Relaxed point defects in NiN36B36 (C2/m)

Each is one defect in a periodic cell, named by the atoms that it adds and removes. Nearby atoms may have rearranged, and its site needn't be the most stable one. Unless it was free, the lattice is the bulk crystal's, which may come from another functional.

One B vacancy (B107N108Ni3, net moment 1 μB), relaxed in r2SCAN+rVV10:
218
Lattice="12.9949 0 -0.5964 -19.4923 -11.2657 0.8946 13.8231 0 -14.1319" pbc="T T T"
Ni 7.335 -3.755 -13.806
Ni -5.651 -11.258 -13.208
Ni 1.238 -8.729 -13.05
B 14.36 -6.207 -12.54
B 18.711 -1.215 -12.458
N 20.154 -1.215 -12.544
N 2.98 -8.722 -12.434
B 12.183 -7.447 -12.371
N 15.823 -3.724 -12.381
N 17.989 -2.47 -12.417
N 13.654 -4.954 -12.303
B 14.38 -3.719 -12.287
B 16.548 -2.477 -12.347
N 15.834 -1.225 -12.26
N 11.476 -6.2 -12.153
B 12.214 -4.96 -12.188
B 12.215 -2.46 -12.15
N 13.659 -2.47 -12.197
N 11.493 -1.208 -12.157
B 14.396 -1.237 -12.237
N 0.556 -10.085 -12.075
B 3.575 -9.957 -12.112
B 3.578 -7.483 -12.131
N 0.553 -7.355 -12.104
N 11.495 -3.706 -12.113
B 10.044 -1.191 -12.144
N 2.825 -11.217 -11.988
N 9.333 -7.465 -12.012
N 2.822 -6.225 -12.024
B 10.051 -6.211 -12.03
N 9.338 -4.957 -11.953
B 10.058 -3.703 -12.018
N 9.337 -2.451 -12.014
B 7.895 -2.443 -11.967
B 1.368 -11.23 -11.899
N 5.019 -9.974 -11.91
B 5.731 -8.717 -11.911
N 7.176 -8.715 -11.896
N 5.021 -7.463 -11.927
B 7.896 -7.468 -11.921
B 5.728 -6.221 -11.885
N 7.173 -6.221 -11.877
B 3.54 -4.985 -11.892
N 4.992 -4.974 -11.884
B 7.901 -4.983 -11.928
B 5.695 -3.722 -11.88
N 7.163 -3.716 -11.898
B -0.811 -9.994 -11.755
N -1.519 -8.72 -11.69
N -1.519 -11.242 -11.531
B -2.937 -8.717 -11.49
B -2.944 -11.235 -11.415
N -3.654 -9.974 -11.388
B -7.286 -11.223 -11.296
N -5.82 -11.228 -11.299
B -5.09 -9.953 -11.343
N 19.008 -1.239 -9.253
N 14.677 -3.743 -9.052
N 16.843 -2.491 -9.135
B 16.122 -1.239 -9.097
N 12.511 -4.995 -8.957
B 13.956 -2.492 -9.003
N 14.678 -1.239 -9.025
B 11.79 -3.744 -8.906
N 12.512 -2.492 -8.934
N 10.345 -1.24 -8.861
B 11.788 -1.24 -8.916
N 10.346 -6.247 -8.835
B 9.625 -4.995 -8.794
N 10.346 -3.743 -8.828
B 9.624 -2.491 -8.813
N 6.012 -8.75 -8.66
N 8.18 -7.498 -8.726
B 7.457 -6.247 -8.699
N 8.18 -4.995 -8.723
B 7.459 -3.743 -8.701
N 8.18 -2.491 -8.748
B 7.457 -1.238 -8.74
N 3.845 -10.002 -8.606
B 3.121 -8.75 -8.595
N 3.845 -7.498 -8.611
B 5.289 -7.498 -8.644
B 3.123 -6.248 -8.574
N 6.013 -6.247 -8.65
N 3.847 -4.995 -8.575
B 5.29 -4.995 -8.624
N 6.014 -3.743 -8.645
B 5.292 -2.49 -8.613
N 1.68 -11.254 -8.505
B 0.958 -10.001 -8.492
N 1.679 -8.75 -8.538
B 0.958 -7.499 -8.497
N 1.679 -6.246 -8.514
B 3.126 -3.744 -8.524
N -0.485 -10.002 -8.4
B -1.206 -8.75 -8.358
N -0.486 -7.498 -8.403
B 0.959 -4.996 -8.448
B -1.205 -11.252 -8.336
N -2.649 -8.75 -8.253
B -1.205 -6.248 -8.338
N -2.649 -11.253 -8.24
B -3.37 -10.001 -8.209
B -3.371 -7.499 -8.207
N -6.981 -11.254 -8.059
B -5.537 -11.253 -8.103
N -4.815 -10.002 -8.134
B -5.538 -8.75 -8.109
B -9.871 -11.253 -7.968
B -7.706 -10.001 -8.048
B 17.191 -0.001 -5.89
B 15.026 -1.253 -5.78
B 12.86 -2.504 -5.683
N 12.138 -1.252 -5.655
B 12.859 -0.001 -5.694
N 14.304 -0.001 -5.742
B 10.694 -3.756 -5.581
N 9.972 -2.504 -5.555
B 10.693 -1.253 -5.602
N 9.97 -0.001 -5.591
B 8.528 -5.008 -5.477
B 8.528 -2.504 -5.494
N 7.805 -1.253 -5.476
B 8.526 -0.001 -5.528
B 6.362 -6.26 -5.396
N 5.64 -5.008 -5.361
B 6.361 -3.756 -5.391
N 7.806 -3.756 -5.445
N 5.64 -2.504 -5.359
B 6.361 -1.253 -5.404
N 5.639 -0.001 -5.371
B 4.194 -7.512 -5.332
N 3.473 -6.26 -5.292
B 4.195 -5.008 -5.308
N 3.474 -3.756 -5.264
B 4.196 -2.505 -5.292
N 3.474 -1.253 -5.252
B 2.029 -8.763 -5.245
N 1.306 -7.511 -5.201
B 2.029 -6.26 -5.226
N 1.308 -5.008 -5.172
B 2.03 -3.756 -5.197
N 1.309 -2.504 -5.151
B -0.137 -10.015 -5.123
N -0.858 -8.763 -5.075
B -0.136 -7.511 -5.118
N -0.857 -6.26 -5.062
B -0.136 -5.008 -5.096
N -3.023 -10.015 -4.953
B -2.301 -8.763 -4.994
B -2.301 -6.26 -4.985
N -0.857 -3.756 -5.05
B -4.467 -10.015 -4.886
N -5.189 -8.763 -4.855
B -4.467 -7.511 -4.885
N -3.023 -7.511 -4.948
N -3.022 -5.008 -4.942
N -7.355 -10.015 -4.78
B -6.634 -8.763 -4.807
N -7.355 -7.511 -4.781
N -5.188 -6.26 -4.849
B -8.8 -10.015 -4.735
N -9.523 -8.763 -4.717
N -11.689 -10.015 -4.609
N 13.151 -0.029 -2.464
B 14.615 -0.029 -2.459
N 10.975 -1.282 -2.358
B 12.42 -1.299 -2.364
B 10.256 -0.028 -2.373
B 10.263 -2.533 -2.278
N 8.815 -0.027 -2.319
N 6.654 -3.784 -2.165
B 8.118 -3.784 -2.158
N 8.821 -2.528 -2.219
B 8.096 -1.275 -2.229
B 3.76 -6.29 -2.053
B 5.921 -5.053 -2.08
N 4.476 -5.039 -2.072
B 5.922 -2.514 -2.074
N 6.654 -1.269 -2.148
B 5.93 -0.027 -2.104
B 1.606 -7.539 -1.988
N 2.318 -6.289 -1.991
B 3.758 -3.786 -2.021
N 4.477 -2.53 -2.05
B 3.765 -1.28 -1.983
N 4.49 -0.027 -2.005
B 1.599 -5.04 -1.9
N 2.319 -3.788 -1.929
B 1.6 -2.538 -1.879
N 2.324 -1.285 -1.905
B -0.572 -8.79 -1.823
N 0.162 -7.541 -1.837
B -0.564 -6.284 -1.758
N 0.158 -5.04 -1.791
B -0.564 -3.79 -1.751
N 0.158 -2.543 -1.805
B -2.728 -10.042 -1.672
N -2.008 -8.79 -1.721
B -2.729 -7.538 -1.656
N -2.003 -6.29 -1.669
N -2.007 -3.785 -1.669
N -4.169 -10.039 -1.603
N -6.339 -8.784 -1.55
B -4.895 -8.787 -1.582
N -4.171 -7.539 -1.592
B -4.895 -6.29 -1.566
N -4.168 -5.04 -1.581
B -2.725 -5.038 -1.632
N -8.521 -10.04 -1.525
B -7.076 -10.024 -1.506
N -10.681 -8.789 -1.503
B -9.237 -8.788 -1.508
N -8.511 -7.54 -1.492
B -7.065 -7.539 -1.523
N -6.339 -6.294 -1.532
B -11.391 -10.041 -1.416
N -12.835 -10.038 -1.276
